Relaxed surfaces of LiIn2S4 (Fd-3m)

Miller indices refer to the conventional cell with roughly a = 10.7 Å. A slab's termination, or an adsorbate's site, needn't be the most stable one. Unless it was free, the lattice is the bulk crystal's, which may come from another functional.

A (211) slab (20 In, 10 Li and 40 S atoms), relaxed in r2SCAN with the first 22 atoms held:
70
Lattice="7.576 0 0 0 18.5574 0 0 0 25.275" pbc="T T F"
S 1.894 16.976 11.444
Li 5.682 0.773 11.544
In 1.894 3.093 11.544
Li 5.682 5.413 11.544
S 5.682 7.838 11.544
In 5.682 12.372 11.544
S 5.682 16.905 11.544
S 1.894 7.767 11.644
In 0 9.279 12.638
In 3.788 9.279 12.638
S 3.874 13.953 12.588
S 7.49 13.953 12.588
S 0.086 4.604 12.687
S 3.702 4.604 12.687
S 5.682 10.79 13.631
S 1.894 1.652 13.731
In 1.894 6.186 13.731
S 1.894 10.72 13.731
Li 1.894 13.145 13.731
In 5.682 15.464 13.731
Li 1.894 17.784 13.731
S 5.682 1.582 13.831
S 5.682 2.253 6.761
S 1.894 1.29 7.279
S 1.894 15.65 7.404
Li 5.682 15.475 7.642
S 3.85 8.128 8.13
S 7.514 8.128 8.13
In 3.806 2.796 8.246
In 7.558 2.796 8.246
In 5.682 6.557 8.297
S 0.266 16.609 8.259
S 3.522 16.609 8.259
S 1.894 4.367 9.084
Li 1.894 6.79 9.105
S 5.682 4.482 9.387
S 5.682 13.951 9.448
In 1.894 0.135 9.503
In 5.682 9.406 9.493
Li 1.894 9.674 9.462
S 0.046 1.559 10.483
S 3.742 1.559 10.483
S 3.835 10.851 10.517
S 7.529 10.851 10.517
In 3.873 15.504 10.598
In 7.491 15.504 10.598
Li 5.682 6.129 14.212
In 0.056 3.066 14.793
In 3.732 3.066 14.793
S 3.857 7.717 14.818
S 7.507 7.717 14.818
S 3.864 16.834 15.044
S 7.5 16.834 15.044
In 5.682 0.02 15.821
S 1.894 4.646 15.879
Li 5.682 11.218 15.879
S 5.682 4.566 16.048
In 1.894 10.22 16.083
S 5.682 13.682 16.087
S 1.894 12.771 16.179
Li 1.894 6.888 16.718
S 3.812 8.717 16.662
S 7.552 8.717 16.662
In 4.067 15.365 17.022
In 7.297 15.365 17.022
S 0.02 1.379 17.063
S 3.768 1.379 17.063
In 5.682 2.711 17.569
S 1.894 14.157 17.759
S 5.682 16.528 18.472

A (211) slab (20 In, 10 Li and 40 S atoms, net moment 3.4 μB), relaxed in r2SCAN with the first 22 atoms held:
70
Lattice="7.576 0 0 0 18.5574 0 0 0 25.1755" pbc="T T F"
S 5.682 4.604 11.444
In 1.894 0 11.544
S 1.894 4.534 11.544
Li 1.894 6.959 11.544
In 5.682 9.279 11.544
Li 1.894 11.598 11.544
S 1.894 14.024 11.544
S 5.682 13.953 11.644
S 0.086 1.582 12.588
S 3.702 1.582 12.588
In 0 15.464 12.638
In 3.788 15.464 12.638
S 3.874 10.79 12.687
S 7.49 10.79 12.687
S 1.894 16.976 13.631
Li 5.682 0.773 13.731
In 1.894 3.093 13.731
Li 5.682 5.413 13.731
S 5.682 7.838 13.731
In 5.682 12.372 13.731
S 5.682 16.905 13.731
S 1.894 7.767 13.831
S 1.894 8.353 6.816
S 1.894 16.142 6.989
S 5.682 7.637 7.228
Li 1.894 6.034 7.32
In 5.682 3.466 7.669
S 0.037 14.126 7.916
S 3.751 14.126 7.916
In 1.894 12.62 8.053
S 0.054 4.703 8.261
S 3.734 4.703 8.261
In 3.808 9.038 8.294
In 7.556 9.038 8.294
Li 1.894 18.118 8.435
S 5.682 10.664 9.079
S 5.682 1.634 9.224
Li 5.682 13.121 9.239
S 1.894 10.648 9.329
S 1.894 1.639 9.428
In 5.682 6.278 9.462
In 1.894 15.435 9.476
Li 5.682 17.836 9.595
S 0.107 17.003 10.435
S 3.681 17.003 10.435
In 0.032 3.086 10.53
In 3.756 3.086 10.53
S 3.852 7.773 10.472
S 7.512 7.773 10.472
In 3.8 9.417 14.767
In 7.564 9.417 14.767
S 0.058 14.068 14.951
S 3.73 14.068 14.951
S 0.053 4.285 15.204
S 3.735 4.285 15.204
In 1.894 6.012 15.547
S 1.894 0.924 15.648
Li 1.894 12.526 15.57
S 5.682 10.828 15.853
Li 1.894 16.94 15.931
In 5.682 16.81 16.123
S 1.894 10.27 16.185
S 0.064 15.311 16.624
S 3.724 15.311 16.624
S 5.682 0.97 16.726
In 0.278 2.34 16.885
In 3.51 2.34 16.885
S 0.901 7.027 17.798
S 2.887 7.027 17.798
S 1.894 3.013 18.616

A (110) slab (12 In, 6 Li and 24 S atoms, net moment 2 μB), relaxed in r2SCAN:
42
Lattice="7.576 0 0 0 10.7141 0 0 0 25.8764" pbc="T T F"
S 7.21 0.772 6.874
S 6.125 5.18 7.241
In 6.045 2.746 7.505
S 2.974 7.061 7.787
S 1.176 7.634 8.672
S 4.011 2.695 8.936
In 4.019 5.22 9.11
Li 7.547 0.045 9.28
In 0.099 5.289 9.269
S 0.256 2.649 9.376
Li 2.341 2.047 10.564
S 2.08 5.283 10.876
S 5.787 5.266 10.922
S 5.76 -0.001 11.056
In 5.774 2.577 11.071
S 1.862 10.456 11.066
In 1.85 7.864 11.186
S 3.816 2.53 12.765
Li 1.905 4.054 12.914
Li 5.693 6.577 12.914
S 3.767 7.978 12.863
In 3.837 10.607 12.893
In 7.549 10.607 12.936
S 0.043 7.978 12.966
S 7.57 2.53 13.064
In 1.959 7.864 14.643
S 5.625 -0.001 14.773
In 5.612 2.577 14.758
S 1.948 10.456 14.763
S 5.598 5.266 14.907
S 1.729 5.283 14.953
Li 1.468 2.047 15.265
Li 3.839 0.045 16.549
S 3.554 2.649 16.453
In 3.711 5.289 16.56
In 7.366 5.22 16.719
S 7.375 2.695 16.893
S 2.634 7.634 17.157
S 0.836 7.061 18.042
In 5.341 2.746 18.324
S 5.261 5.18 18.588
S 4.175 0.772 18.955

A (310) slab (28 In, 14 Li and 56 S atoms, net moment 1.1 μB), relaxed in r2SCAN with the first 34 atoms held:
98
Lattice="10.7141 0 0 0 16.9405 0 0 0 26.1984" pbc="T T F"
S 8.097 1.617 11.444
In 0 1.694 11.405
S 2.618 1.771 11.367
S 7.975 10.087 11.444
S 2.739 10.241 11.367
In 5.357 10.164 11.405
S 0.061 4.197 12.175
S 5.296 12.667 12.175
Li 4.018 0 12.252
In 2.679 4.235 12.252
S 5.296 4.274 12.329
Li 1.339 8.47 12.252
S 0.061 12.744 12.329
In 2.679 12.705 12.252
S 2.739 6.699 13.138
In 5.357 6.776 13.099
S 7.975 6.853 13.061
In 0 15.246 13.099
S 2.618 15.169 13.138
S 8.097 15.324 13.061
In 8.036 0.847 13.946
S 10.653 0.808 13.869
Li 9.375 5.082 13.946
S 5.418 9.279 13.869
In 8.036 9.317 13.946
Li 6.696 13.552 13.946
S 5.418 0.886 14.023
S 10.653 9.356 14.023
S 7.975 3.311 14.832
In 5.357 3.388 14.793
S 2.739 3.465 14.755
S 8.097 11.781 14.832
In 0 11.858 14.793
S 2.618 11.935 14.755
S 5.291 15 6.547
S 8.383 6.296 7.349
S 8.484 8.298 7.53
In 7.482 14.981 7.45
S 2.498 8.752 7.605
S 2.337 0.252 7.737
In 4.82 0.038 7.982
S 8.293 0.193 8.017
Li 10.651 0.371 8.232
S 5.112 2.458 8.288
In 0.186 8.906 8.324
S 0.153 11.315 8.54
S 0.106 2.798 8.793
S 5.231 11.115 8.84
In 2.683 2.507 8.936
In 2.676 10.963 8.939
Li 3.638 7.201 9.035
S 8.147 5.403 9.138
S 7.904 13.666 9.471
S 2.699 5.054 9.645
Li 2.079 15.747 9.602
S 2.757 13.494 9.681
In 5.311 13.475 9.815
In 0.207 5.054 9.869
S 5.357 16.033 10.308
S 10.574 7.519 10.377
Li 6.176 2.84 10.484
S 5.469 7.675 10.539
Li 9.457 11.845 10.458
In 8.032 16.178 10.523
S 10.675 16.17 10.594
In 8.001 7.693 10.704
In 2.733 14.331 15.437
Li 0.749 2.322 15.597
In 2.734 5.883 15.603
S 5.325 5.851 15.602
S 0.102 5.971 15.708
Li 4.247 10.305 15.798
S 0.192 14.313 15.785
S 5.269 14.505 15.847
In 5.5 0.1 16.394
In 10.644 8.47 16.443
S 8.015 0.051 16.546
S 2.683 8.454 16.521
S 8.075 8.501 16.499
Li 8.654 14.747 16.497
Li 7.299 6.251 16.922
S 2.819 16.551 17.081
In 7.965 2.561 17.228
In 8.024 10.993 17.232
S 5.428 2.394 17.385
S 10.613 10.898 17.357
S 10.434 2.572 17.901
S 5.539 10.969 17.856
Li 10.541 13.176 17.918
In 5.801 13.364 18.01
In 10.709 5.096 18.066
S 2.616 5.008 18.281
S 8.212 13.363 18.424
S 8.258 4.681 18.621
In 2.288 7.363 18.624
S 2.941 15.557 18.85
S 10.656 7.52 19.105
S 4.841 15.247 19.452

A (111) slab (8 In, 4 Li and 16 S atoms), relaxed in r2SCAN with the first 9 atoms held:
28
Lattice="7.576 0 0 -3.788 6.561 0 0 0 26.7116" pbc="T T F"
In 0 2.187 11.845
In 3.788 2.187 11.845
In 1.894 5.468 11.845
S 1.894 3.281 13.285
S 3.874 0.05 13.356
S 7.49 0.05 13.356
S 5.682 3.181 13.356
Li -1.894 5.468 14.164
In 5.682 1.094 14.937
S 1.984 1.088 8.312
S 0.04 4.454 8.312
In 2.375 3.558 8.354
Li 4.171 0.221 8.804
S 5.659 1.08 10.349
S 3.666 4.304 10.256
S 1.862 0.974 10.39
S -0.119 4.406 10.39
Li -2.095 5.351 11.498
Li 1.508 3.057 15.736
S 3.638 2.103 16.279
S 1.746 5.38 16.279
S -2.119 5.338 16.694
S -0.343 1.989 16.921
In -0.155 6.471 17.519
In 5.139 3.006 18.089
In 3.279 6.228 18.089
S 4.997 0.698 19.417
S 4.225 4.626 19.727
